Relaxed structures from a DFT study of N on O's site in amorphous In-Ga-Zn oxide (In:Ga:Zn = 1:2:1)

They can include metastable forms and reference structures, such as a clean host or a free molecule. Learned potentials proposed many of the starting structures, and made any amorphous part.

A periodic cell (Ga36In18NO98Zn18, charge +1), relaxed in r2SCAN:
171
Lattice="12.8322 0 0 0 12.8322 0 0 0 12.8322" pbc="T T T"
Zn 2.261 2.308 0.049
Ga 2.248 12.175 0.004
Zn 7.483 1.437 0.062
O 6.657 7.925 0.237
O 11.835 8.986 0.369
O 9.49 7.069 0.492
O 8.754 10.117 0.476
O 10.596 12.533 0.626
O 4.532 0.162 0.7
O 5.838 10.312 0.679
O 7.71 12.469 0.691
Ga 10.051 2.722 0.852
O 1.724 3.91 0.867
O 4.141 8.092 0.889
O 11.862 2.34 0.97
O 6.376 2.691 1.04
O 4.38 5.272 1.061
O 2.923 10.764 1.146
O 12.212 5.662 1.18
O 1.448 7.691 1.19
In 12.479 0.287 1.307
Ga 12.809 3.898 1.345
O 1.698 0.758 1.353
Ga 7.352 9.352 1.4
O 7.352 5.466 1.589
Ga 4.623 11.364 1.572
Ga 9.215 11.712 1.61
Zn 4.998 1.622 1.981
In 5.602 6.791 1.972
Ga 2.341 9.202 1.959
Ga 11.891 9.499 2.125
Ga 7.371 3.731 2.216
Zn 3.17 4.3 2.276
Zn 8.854 6.541 2.31
O 9.04 2.878 2.389
O 10.623 10.741 2.673
In 0.382 6.636 2.845
O 7.383 7.984 2.754
O 0.745 9.812 2.849
O 3.655 2.578 2.902
O 7.569 10.545 2.933
O 8.66 0.14 2.969
Zn 1.958 1.642 3.108
O 11.545 7.927 3.071
O 12.495 3.937 3.21
O 12.223 0.185 3.389
O 2.075 5.482 3.438
O 4.85 11.169 3.401
O 3.291 8.719 3.482
O 5.867 0.806 3.68
Ga 7.144 12.209 3.741
O 4.877 6.149 3.83
N 0.494 2.85 3.872
O 6.577 3.729 3.857
O 9.773 6.001 3.891
Ga 9.251 1.537 3.995
Ga 7.601 9.172 4.222
Ga 11.275 11.616 4.206
Zn 3.101 6.928 4.364
Ga 10.451 7.606 4.516
Ga 4.42 9.619 4.596
O 2.231 0.51 4.708
Ga 12.115 1.567 4.682
Zn 10.706 4.527 4.687
O 10.561 2.602 4.789
Zn 0.64 9.354 4.799
In 4.155 12.687 4.78
Ga 5.901 5.12 4.926
O 0.911 7.368 4.931
O 10.239 0.052 5.048
O 9.146 8.798 5.044
Ga 6.185 2.18 5.074
In 1.399 4.268 5.13
O 7.976 1.8 5.34
O 6.096 9.092 5.287
O 11.908 10.415 5.404
O 7.452 11.647 5.457
O 4.046 10.866 5.896
O 12.408 5.027 5.953
O 3.839 7.98 6.012
O 5.59 3.702 6.117
O 6.651 6.38 6.073
O 5.039 1.061 6.207
O 11.174 7.593 6.192
O 12.639 0.955 6.345
Ga 1.651 0.957 6.444
O 2.795 5.33 6.397
O 2.101 2.752 6.548
Ga 12.782 6.803 6.543
O 9.507 4.492 6.571
O 1.342 9.713 6.643
In 9.149 12.213 6.631
Zn 9.082 2.648 6.717
Ga 5.57 7.716 6.773
Zn 6.734 10.543 6.89
Zn 9.734 8.8 6.976
Zn 8.213 5.816 7.128
Ga 2.772 10.667 7.191
Ga 2.843 7.024 7.272
Zn 11.191 4.534 7.519
O 2.383 12.45 7.476
Ga 2.911 3.946 7.627
O 8.668 10.408 7.636
In 12.475 10.42 7.572
O 9.345 1.101 7.85
Ga 5.97 3.589 7.917
Ga 5.251 0.581 7.983
O 1.175 7.051 7.968
O 10.973 11.822 7.965
O 8.745 7.429 8.105
O 6.27 8.913 8.07
O 6.073 11.803 8.244
In 11.617 0.918 8.325
O 6.559 1.892 8.328
O 4.412 6.848 8.25
O 7.108 4.86 8.493
O 11.639 3.03 8.596
O 11.704 6.029 8.614
O 11.133 9.107 8.568
O 4.332 3.663 8.684
O 3.367 9.964 8.802
O 0.864 1.35 8.934
O 1.839 4.271 9.193
Zn 5.223 10.393 9.236
Ga 7.551 8.268 9.316
O 4.078 0.707 9.389
In 9.847 10.63 9.411
Ga 0.484 3 9.495
O 0.584 11.255 9.454
In 8.032 1.167 9.604
In 10.38 7.311 9.575
In 2.15 12.708 9.639
O 8.895 3.045 9.814
In 0.455 5.875 9.931
Ga 4.792 6.925 10.026
Ga 7.945 4.573 10.086
Zn 3.532 3.956 10.416
O 6.566 7.17 10.392
O 8.988 8.883 10.439
O 11.231 1.022 10.495
Ga 2.654 9.663 10.512
O 8.805 12.213 10.527
O 9.157 5.888 10.597
In 10.7 3.076 10.82
O 12.64 3.946 10.925
O 6.122 10.007 10.896
O 3.93 8.36 11.022
O 4.137 5.632 11.116
Ga 12.774 10.822 11.15
O 6.59 0.707 11.209
O 0.984 9.252 11.226
O 10.941 10.878 11.213
O 3.04 11.315 11.225
In 4.535 0.916 11.416
O 11.673 6.992 11.374
O 2.361 0.859 11.617
O 6.972 4.569 11.643
O 1.43 6.609 11.559
Ga 10.27 12.818 11.666
In 7.205 11.458 11.844
O 4.042 2.895 11.939
In 7.786 6.421 12.183
O 9.336 1.737 12.282
Ga 5.23 8.945 12.301
Zn 10.092 9.168 12.3
Ga 0.314 7.902 12.368
Zn 5.405 4.105 12.633
O 10.224 4.246 12.608
O 0.437 11.779 12.64
Ga 10.866 5.966 12.738
In 3.081 6.516 12.752

A periodic cell (Ga36In18NO98Zn18, charge +1), relaxed in HSE06:
171
Lattice="12.8322 0 0 0 12.8322 0 0 0 12.8322" pbc="T T T"
Zn 7.491 1.429 0.06
Zn 2.28 2.294 0.068
O 6.703 7.942 0.22
O 11.831 8.997 0.38
O 9.487 7.026 0.51
O 8.773 10.111 0.512
O 10.61 12.522 0.615
O 4.539 0.146 0.695
O 5.837 10.305 0.691
O 7.727 12.456 0.673
Ga 10.057 2.729 0.854
O 1.71 3.887 0.871
O 4.202 8.046 0.855
O 11.858 2.334 0.988
O 6.386 2.679 1.044
O 4.365 5.269 1.038
O 2.911 10.756 1.134
O 12.22 5.651 1.21
O 1.443 7.741 1.203
In 12.477 0.289 1.31
O 1.687 0.741 1.355
Ga 12.81 3.886 1.367
Ga 7.352 9.36 1.406
O 7.331 5.45 1.607
Ga 4.611 11.349 1.569
Ga 9.227 11.714 1.599
In 5.606 6.771 1.95
Zn 5.01 1.6 1.987
Ga 2.269 9.262 2.003
Ga 11.861 9.5 2.135
Ga 7.366 3.719 2.227
Zn 3.156 4.303 2.261
Zn 8.832 6.526 2.316
O 9.036 2.874 2.382
O 7.367 7.98 2.745
O 10.612 10.749 2.684
In 0.394 6.657 2.831
O 3.65 2.572 2.862
O 0.698 9.869 2.871
O 8.668 0.136 2.96
O 7.539 10.536 2.96
Zn 1.965 1.636 3.113
O 11.552 7.929 3.08
O 12.51 3.898 3.224
O 12.213 0.187 3.387
O 2.056 5.48 3.44
O 4.796 11.165 3.399
O 3.279 8.729 3.461
O 5.874 0.782 3.692
O 4.884 6.134 3.807
Ga 7.174 12.207 3.76
N 0.496 2.849 3.883
O 6.563 3.713 3.858
O 9.783 5.996 3.887
Ga 9.257 1.533 3.988
Ga 7.586 9.144 4.218
Ga 11.269 11.623 4.208
Zn 3.115 6.928 4.33
Ga 10.45 7.595 4.517
Ga 4.404 9.622 4.586
O 2.257 0.512 4.717
Ga 12.123 1.564 4.684
Zn 10.707 4.524 4.703
O 10.567 2.592 4.779
Zn 0.607 9.377 4.817
In 4.167 12.671 4.796
Ga 5.893 5.108 4.92
O 0.915 7.395 4.896
O 10.228 0.051 5.048
O 9.127 8.764 5.042
Ga 6.191 2.167 5.078
In 1.398 4.261 5.13
O 7.984 1.813 5.324
O 6.081 9.096 5.28
O 11.878 10.432 5.426
O 7.467 11.674 5.479
O 12.425 5.043 5.947
O 4.02 10.854 5.891
O 3.838 7.961 5.989
O 5.606 3.69 6.117
O 6.638 6.369 6.068
O 5.047 1.049 6.212
O 11.191 7.59 6.182
O 12.642 0.95 6.346
Ga 1.654 0.952 6.438
O 2.792 5.312 6.392
Ga 12.815 6.823 6.494
O 2.082 2.749 6.559
O 9.53 4.492 6.581
In 9.167 12.218 6.64
Zn 9.106 2.644 6.695
O 1.319 9.752 6.652
Ga 5.567 7.72 6.757
Zn 6.753 10.547 6.894
Zn 9.745 8.794 6.972
Zn 8.206 5.802 7.125
Ga 2.761 10.679 7.202
Ga 2.848 7.01 7.252
Zn 11.216 4.568 7.53
O 2.389 12.462 7.484
Ga 2.892 3.942 7.632
O 8.689 10.418 7.631
In 12.465 10.43 7.592
O 9.341 1.102 7.851
Ga 5.964 3.575 7.916
O 1.178 7.047 7.928
Ga 5.25 0.57 7.991
O 10.978 11.836 7.983
O 8.766 7.414 8.101
O 6.289 8.903 8.057
O 4.412 6.869 8.235
O 6.053 11.788 8.235
In 11.621 0.924 8.331
O 6.549 1.882 8.348
O 7.117 4.83 8.493
O 11.64 3.028 8.581
O 11.128 9.114 8.568
O 4.324 3.659 8.667
O 11.71 6.021 8.679
O 3.36 9.964 8.801
O 0.848 1.342 8.961
O 1.828 4.27 9.195
Zn 5.225 10.373 9.231
Ga 7.57 8.247 9.294
O 4.083 0.69 9.401
In 9.844 10.634 9.406
Ga 0.475 3.001 9.482
O 0.589 11.261 9.453
In 8.038 1.176 9.602
In 10.39 7.317 9.586
In 2.151 12.716 9.644
O 8.888 3.044 9.855
In 0.449 5.856 9.976
Ga 4.791 6.948 10.007
Ga 7.943 4.578 10.094
Zn 3.556 3.964 10.409
O 6.56 7.193 10.379
O 8.994 8.887 10.42
O 11.214 1.034 10.49
Ga 2.65 9.668 10.512
O 8.803 12.22 10.525
O 9.14 5.907 10.586
In 10.703 3.075 10.822
O 12.634 3.934 10.915
O 6.112 10.037 10.911
O 3.941 8.379 11.013
O 4.114 5.659 11.077
Ga 12.779 10.832 11.143
O 6.587 0.708 11.206
O 0.977 9.255 11.219
O 10.945 10.882 11.196
O 3.012 11.318 11.218
In 4.536 0.918 11.418
O 11.674 6.995 11.402
O 2.377 0.856 11.623
O 6.963 4.607 11.644
O 1.423 6.612 11.589
Ga 10.262 12.83 11.664
In 7.192 11.48 11.832
O 4.057 2.892 11.926
In 7.801 6.44 12.171
O 9.344 1.735 12.299
Ga 5.26 8.938 12.296
Zn 10.106 9.221 12.287
Ga 0.314 7.922 12.376
Zn 5.419 4.089 12.649
O 10.254 4.24 12.602
O 0.429 11.792 12.631
In 3.108 6.54 12.722
Ga 10.881 5.963 12.763
Ga 2.237 12.174 12.829

A periodic cell (Ga36In18NO98Zn18, net moment 1 μB), relaxed in r2SCAN:
171
Lattice="12.8322 0 0 0 12.8322 0 0 0 12.8322" pbc="T T T"
Ga 2.237 12.173 0.025
Zn 7.543 1.471 0.095
Zn 2.15 2.353 0.056
O 6.703 7.987 0.15
O 9.461 7.081 0.362
O 11.847 9.067 0.362
O 8.741 10.137 0.428
O 12.334 6.279 0.614
O 10.597 12.41 0.617
O 4.535 0.186 0.743
O 5.841 10.355 0.677
O 7.703 12.501 0.751
Ga 10.102 2.763 0.915
O 4.246 8.116 0.853
O 6.361 2.726 1.004
O 4.308 5.3 1.023
O 1.54 3.781 1.096
O 1.56 7.764 1.19
O 2.917 10.796 1.198
O 11.786 2.155 1.329
In 12.452 0.1 1.394
O 1.662 0.7 1.405
Ga 7.344 9.37 1.358
O 7.304 5.499 1.538
Ga 4.626 11.374 1.606
Ga 9.207 11.674 1.635
In 5.582 6.803 1.939
Zn 5.034 1.653 1.993
Ga 2.271 9.274 2.032
Ga 0.115 3.329 2.146
Ga 11.905 9.44 2.149
Ga 7.337 3.779 2.19
Zn 3.139 4.315 2.248
Zn 8.845 6.563 2.19
O 8.995 2.931 2.391
In 0.289 6.431 2.486
O 7.355 8.014 2.698
O 10.614 10.673 2.704
O 3.662 2.593 2.909
O 0.714 9.853 2.942
O 7.633 10.583 2.899
O 8.745 0.159 2.994
O 12.071 4.683 3.015
Zn 2.165 1.396 3.141
O 11.717 7.881 3.175
O 1.994 5.519 3.408
O 4.884 11.158 3.427
O 3.301 8.744 3.471
O 12.339 12.811 3.471
O 5.909 0.832 3.676
Ga 7.2 12.242 3.717
O 6.538 3.755 3.83
O 4.832 6.147 3.788
N 0.659 2.594 3.876
O 9.605 6.051 3.855
Ga 9.294 1.603 3.971
Ga 7.621 9.173 4.173
Zn 3.045 6.941 4.287
Ga 11.266 11.496 4.264
Zn 10.711 4.552 4.504
Ga 10.448 7.563 4.477
O 10.711 2.584 4.62
Ga 12.157 1.399 4.702
Ga 4.431 9.566 4.652
O 2.346 0.422 4.78
Ga 5.854 5.144 4.907
Zn 0.625 9.231 4.887
In 4.297 12.637 4.856
O 9.197 8.848 4.953
O 10.319 0.037 5.082
Ga 6.219 2.215 5.062
In 1.315 4.273 5.057
O 8.022 1.854 5.315
O 6.16 9.126 5.268
O 1.191 7.406 5.459
O 11.854 10.288 5.477
O 7.429 11.734 5.457
O 12.39 4.996 5.937
O 3.885 8.055 5.936
O 4.157 10.85 5.972
O 5.601 3.719 6.105
O 6.593 6.387 6.075
O 5.091 1.102 6.233
O 11.129 7.524 6.16
O 2.767 5.358 6.313
O 12.71 0.874 6.385
Ga 1.72 0.994 6.479
O 2.08 2.802 6.527
O 9.454 4.448 6.488
In 9.141 12.23 6.623
Ga 12.677 6.73 6.74
O 1.383 9.874 6.665
Zn 8.983 2.653 6.82
Ga 5.499 7.689 6.826
Zn 6.693 10.558 6.842
Zn 9.76 8.847 6.883
Zn 8.205 5.815 7.048
Ga 2.619 7.147 7.017
Ga 2.831 10.754 7.235
Zn 11.146 4.438 7.414
O 2.54 12.553 7.531
Ga 2.903 4.037 7.574
O 8.647 10.413 7.594
In 12.491 10.439 7.608
O 9.307 1.085 7.872
Ga 5.949 3.617 7.91
Ga 5.237 0.617 8.024
O 8.718 7.441 8.008
O 10.957 11.821 7.981
O 1.156 7.085 8.121
O 6.224 8.945 8.051
O 4.261 6.91 8.163
O 6.097 11.848 8.241
In 11.651 0.88 8.354
O 6.551 1.931 8.357
O 11.688 5.997 8.444
O 11.617 2.977 8.524
O 7.154 4.839 8.458
O 11.111 9.111 8.493
O 4.307 3.7 8.652
O 3.374 10.045 8.852
O 0.882 1.367 8.966
O 1.826 4.305 9.14
Ga 7.536 8.283 9.23
Zn 5.231 10.451 9.243
Ga 0.467 3.051 9.406
In 10.352 7.3 9.433
In 9.813 10.611 9.39
O 4.111 0.731 9.475
O 0.592 11.269 9.488
In 8.003 1.137 9.619
In 2.167 12.729 9.697
O 8.9 3.001 9.846
In 0.442 5.956 9.878
Ga 4.726 6.962 9.92
Ga 7.959 4.538 10.064
O 6.524 7.183 10.283
Zn 3.476 4.014 10.383
O 8.947 8.867 10.365
O 11.245 0.998 10.512
Ga 2.612 9.665 10.531
O 9.188 5.853 10.553
O 8.797 12.207 10.552
In 10.71 3.04 10.842
O 12.592 3.998 10.812
O 6.111 10.074 10.9
O 3.925 8.378 11.008
O 4.176 5.664 11.071
O 11.627 7.072 11.115
Ga 12.768 10.749 11.183
O 10.935 10.848 11.171
O 6.597 0.751 11.26
O 0.97 9.203 11.259
O 3.01 11.318 11.266
In 4.538 0.999 11.495
O 1.468 6.621 11.501
O 6.966 4.588 11.608
O 2.356 0.883 11.679
Ga 10.291 12.776 11.674
O 3.955 2.972 11.944
In 7.2 11.496 11.891
In 7.745 6.483 12.055
Ga 5.252 8.986 12.262
Zn 10.1 9.153 12.296
O 9.411 1.729 12.352
Ga 0.243 7.762 12.433
Ga 10.825 5.983 12.492
Zn 5.366 4.177 12.58
O 10.298 4.226 12.621
O 0.433 11.764 12.64
In 3.118 6.653 12.672

A periodic cell (Ga36In18NO98Zn18, net moment 1 μB), relaxed in HSE06:
171
Lattice="12.8322 0 0 0 12.8322 0 0 0 12.8322" pbc="T T T"
Ga 2.222 12.163 0.017
Zn 7.546 1.468 0.087
Zn 2.171 2.338 0.07
O 6.723 8.005 0.136
O 9.455 7.055 0.362
O 11.853 9.063 0.374
O 8.746 10.135 0.446
O 12.339 6.288 0.612
O 10.602 12.408 0.609
O 4.544 0.176 0.739
O 5.834 10.353 0.689
O 7.719 12.496 0.741
O 4.271 8.089 0.832
Ga 10.109 2.773 0.908
O 6.369 2.723 1.003
O 4.29 5.303 1.013
O 1.532 3.758 1.107
O 1.563 7.77 1.192
O 2.905 10.787 1.19
In 12.445 0.102 1.394
O 1.644 0.69 1.393
O 11.774 2.151 1.355
Ga 7.337 9.382 1.36
O 7.277 5.499 1.567
Ga 4.61 11.367 1.607
Ga 9.216 11.672 1.628
In 5.573 6.794 1.935
Zn 5.049 1.638 1.995
Ga 2.254 9.28 2.048
Ga 0.116 3.314 2.158
Ga 7.319 3.781 2.195
Zn 3.131 4.313 2.248
Zn 8.82 6.563 2.192
Ga 11.908 9.426 2.159
O 8.984 2.939 2.374
In 0.289 6.42 2.476
O 7.335 8.027 2.69
O 10.624 10.668 2.702
O 3.659 2.58 2.877
O 7.624 10.592 2.912
O 8.775 0.16 2.994
O 12.099 4.676 3.026
O 0.707 9.85 2.958
Zn 2.175 1.375 3.12
O 11.731 7.869 3.179
O 1.982 5.516 3.42
O 4.834 11.152 3.426
O 3.306 8.735 3.459
O 12.352 12.802 3.465
O 5.923 0.807 3.684
Ga 7.242 12.254 3.737
O 6.529 3.739 3.833
O 4.837 6.127 3.778
O 9.622 6.052 3.845
Ga 9.276 1.648 3.925
N 0.622 2.591 3.918
Ga 7.615 9.171 4.168
Zn 3.055 6.935 4.283
Ga 11.281 11.487 4.255
Zn 10.731 4.557 4.503
Ga 10.454 7.558 4.475
O 10.699 2.582 4.61
Ga 4.421 9.569 4.648
Ga 12.111 1.36 4.727
O 2.368 0.438 4.775
Ga 5.851 5.131 4.908
O 9.187 8.825 4.944
Zn 0.618 9.234 4.912
In 4.3 12.624 4.859
O 10.358 0.034 5.086
Ga 6.219 2.2 5.064
In 1.303 4.28 5.066
O 8.025 1.857 5.286
O 6.154 9.141 5.262
O 1.203 7.415 5.487
O 11.845 10.293 5.489
O 7.476 11.742 5.466
O 12.396 5.007 5.946
O 3.888 8.045 5.926
O 4.123 10.846 5.962
O 5.62 3.705 6.107
O 6.579 6.377 6.077
O 5.099 1.084 6.231
O 11.148 7.534 6.15
O 2.76 5.348 6.319
O 12.715 0.872 6.401
Ga 1.722 0.994 6.456
O 2.064 2.803 6.529
O 9.459 4.443 6.505
In 9.183 12.233 6.623
Ga 12.685 6.736 6.75
O 1.364 9.902 6.684
Zn 9.001 2.638 6.785
Ga 5.496 7.694 6.818
Zn 6.724 10.563 6.842
Zn 9.77 8.843 6.876
Ga 2.62 7.139 7.013
Zn 8.19 5.799 7.058
Ga 2.819 10.769 7.244
Zn 11.151 4.454 7.425
O 2.529 12.568 7.534
Ga 2.884 4.031 7.578
O 8.676 10.425 7.589
In 12.482 10.448 7.621
O 9.296 1.082 7.868
Ga 5.942 3.599 7.913
Ga 5.235 0.601 8.027
O 8.735 7.43 8.002
O 6.242 8.94 8.038
O 10.966 11.834 8.002
O 1.166 7.07 8.129
O 4.263 6.931 8.159
O 6.08 11.83 8.224
In 11.67 0.879 8.375
O 6.538 1.917 8.374
O 11.617 2.97 8.513
O 7.147 4.814 8.469
O 11.694 6.014 8.453
O 11.11 9.119 8.497
O 4.298 3.691 8.638
O 3.366 10.049 8.851
O 0.867 1.368 9.015
O 1.82 4.3 9.144
Ga 7.55 8.27 9.205
Zn 5.231 10.437 9.239
Ga 0.455 3.061 9.403
In 10.359 7.308 9.435
In 9.812 10.613 9.389
O 4.117 0.702 9.483
O 0.589 11.281 9.488
In 8.008 1.142 9.614
In 2.166 12.734 9.7
O 8.885 2.999 9.885
In 0.444 5.963 9.883
Ga 4.724 6.981 9.914
Ga 7.952 4.543 10.076
O 6.521 7.205 10.269
O 8.945 8.873 10.342
Zn 3.492 4.024 10.374
O 11.228 1.012 10.516
O 9.174 5.869 10.535
Ga 2.606 9.665 10.527
O 8.795 12.214 10.552
In 10.707 3.043 10.839
O 12.569 4.016 10.79
O 6.094 10.11 10.918
O 3.932 8.395 11.003
O 4.164 5.684 11.054
O 11.623 7.07 11.116
O 0.961 9.206 11.249
O 10.934 10.85 11.162
Ga 12.771 10.758 11.176
O 6.595 0.75 11.255
O 2.979 11.315 11.259
In 4.539 0.994 11.494
O 1.468 6.628 11.503
O 6.962 4.635 11.616
O 2.375 0.873 11.685
Ga 10.282 12.785 11.675
O 3.97 2.966 11.928
In 7.194 11.513 11.889
In 7.753 6.521 12.027
Ga 5.264 8.989 12.261
Zn 10.117 9.189 12.301
O 9.417 1.732 12.364
Ga 0.248 7.768 12.435
Ga 10.832 5.987 12.496
Zn 5.368 4.176 12.587
O 10.321 4.224 12.612
O 0.419 11.77 12.635
In 3.122 6.66 12.66

A periodic cell (Ga36In18NO98Zn18, charge -1), relaxed in r2SCAN:
171
Lattice="12.8322 0 0 0 12.8322 0 0 0 12.8322" pbc="T T T"
Ga 2.241 12.182 0.04
Zn 7.573 1.474 0.105
Zn 2.136 2.339 0.113
O 6.732 7.993 0.144
O 9.477 7.078 0.364
O 11.855 9.084 0.362
O 8.759 10.133 0.437
O 12.374 6.309 0.55
O 10.626 12.412 0.615
O 4.569 0.168 0.744
O 5.852 10.349 0.676
O 7.731 12.499 0.744
O 4.272 8.092 0.849
Ga 10.136 2.796 0.933
O 6.395 2.724 1.01
O 4.305 5.292 1.031
O 1.524 3.791 1.113
O 1.569 7.775 1.174
O 2.927 10.772 1.179
O 11.82 2.18 1.299
In 12.48 0.144 1.403
O 1.708 0.67 1.425
Ga 7.359 9.37 1.361
O 7.313 5.493 1.544
Ga 4.627 11.357 1.611
Ga 9.237 11.678 1.629
In 5.589 6.785 1.945
Zn 5.056 1.643 1.988
Ga 2.26 9.277 2.038
Ga 0.098 3.357 2.229
Ga 7.372 3.77 2.205
Zn 8.86 6.557 2.191
Ga 11.894 9.453 2.153
Zn 3.12 4.292 2.255
O 9.032 2.946 2.408
In 0.251 6.421 2.454
O 7.356 8.011 2.697
O 10.609 10.681 2.718
O 11.9 4.753 2.837
O 3.735 2.604 2.916
O 0.707 9.857 2.943
O 7.635 10.577 2.905
O 8.753 0.17 2.976
Zn 2.186 1.448 3.206
O 11.69 7.886 3.158
O 1.957 5.529 3.394
O 4.879 11.114 3.427
O 12.259 0.028 3.471
O 3.285 8.736 3.474
O 5.93 0.809 3.675
Ga 7.229 12.239 3.716
N 0.728 2.598 3.845
O 6.568 3.753 3.844
O 4.822 6.138 3.792
O 9.554 6.063 3.891
Ga 9.341 1.535 4.043
Ga 7.618 9.166 4.174
Zn 3.017 6.927 4.272
Ga 11.247 11.528 4.284
Zn 10.711 4.535 4.399
Ga 10.439 7.562 4.479
Ga 12.261 1.497 4.664
O 10.715 2.577 4.677
Ga 4.426 9.543 4.656
O 2.401 0.305 4.786
Ga 5.849 5.132 4.906
Zn 0.628 9.246 4.89
In 4.348 12.599 4.863
In 1.316 4.221 5.045
O 9.196 8.862 4.957
Ga 6.224 2.206 5.057
O 10.23 12.83 5.11
O 8.018 1.826 5.335
O 6.156 9.092 5.264
O 1.196 7.423 5.464
O 11.863 10.308 5.474
O 7.387 11.715 5.46
O 12.387 5.009 5.894
O 3.88 8.032 5.931
O 4.209 10.814 6.01
O 5.59 3.708 6.103
O 6.579 6.373 6.081
O 5.108 1.092 6.238
O 11.136 7.548 6.154
O 12.73 0.848 6.35
O 2.743 5.333 6.316
Ga 1.751 0.944 6.425
O 2.09 2.756 6.544
O 9.42 4.443 6.518
Ga 12.676 6.725 6.72
O 1.389 9.896 6.664
In 9.077 12.221 6.661
Zn 8.977 2.649 6.83
Ga 5.489 7.675 6.83
Zn 6.641 10.544 6.838
Zn 9.753 8.856 6.883
Ga 2.611 7.128 7.008
Zn 8.19 5.813 7.056
Ga 2.845 10.757 7.242
Zn 11.147 4.437 7.36
Ga 2.887 4.012 7.579
O 8.618 10.4 7.619
In 12.488 10.453 7.601
O 2.555 12.551 7.555
O 9.287 1.081 7.888
Ga 5.936 3.617 7.909
Ga 5.233 0.622 8.034
O 8.705 7.449 8.002
O 10.942 11.823 7.98
O 1.148 7.083 8.113
O 6.207 8.938 8.053
O 4.251 6.901 8.166
In 11.656 0.881 8.322
O 6.101 11.854 8.254
O 6.543 1.938 8.373
O 11.681 5.991 8.42
O 11.617 2.976 8.479
O 7.118 4.856 8.47
O 11.106 9.118 8.485
O 4.297 3.697 8.658
O 3.379 10.039 8.859
O 0.856 1.363 9.001
O 1.819 4.298 9.146
Ga 7.53 8.292 9.232
Zn 5.23 10.457 9.253
Ga 0.445 3.057 9.395
In 10.348 7.297 9.41
In 9.813 10.614 9.396
O 4.116 0.74 9.49
O 0.587 11.283 9.481
In 7.998 1.14 9.632
In 2.164 12.746 9.708
O 8.886 3.008 9.848
In 0.433 5.963 9.866
Ga 4.72 6.963 9.923
Ga 7.943 4.545 10.061
O 6.518 7.192 10.287
Zn 3.476 4.01 10.395
O 8.948 8.867 10.364
O 11.222 1.006 10.49
O 9.174 5.861 10.534
Ga 2.624 9.674 10.541
O 8.798 12.209 10.563
In 10.693 3.042 10.847
O 12.559 4.019 10.787
O 6.122 10.073 10.9
O 3.934 8.387 11.013
O 4.172 5.665 11.073
O 11.621 7.092 11.088
Ga 12.771 10.776 11.179
O 10.937 10.853 11.17
O 6.601 0.757 11.273
O 0.973 9.23 11.255
O 3.012 11.332 11.265
In 4.54 1.006 11.512
O 1.491 6.659 11.459
O 6.963 4.596 11.613
O 2.363 0.898 11.693
Ga 10.298 12.789 11.68
In 7.2 11.499 11.896
O 3.965 2.977 11.959
In 7.759 6.481 12.057
Ga 5.269 8.972 12.264
Zn 10.111 9.152 12.291
O 9.435 1.744 12.367
Ga 0.262 7.792 12.409
Ga 10.846 5.991 12.481
Zn 5.377 4.167 12.606
O 10.283 4.246 12.607
O 0.436 11.787 12.633
In 3.111 6.638 12.684
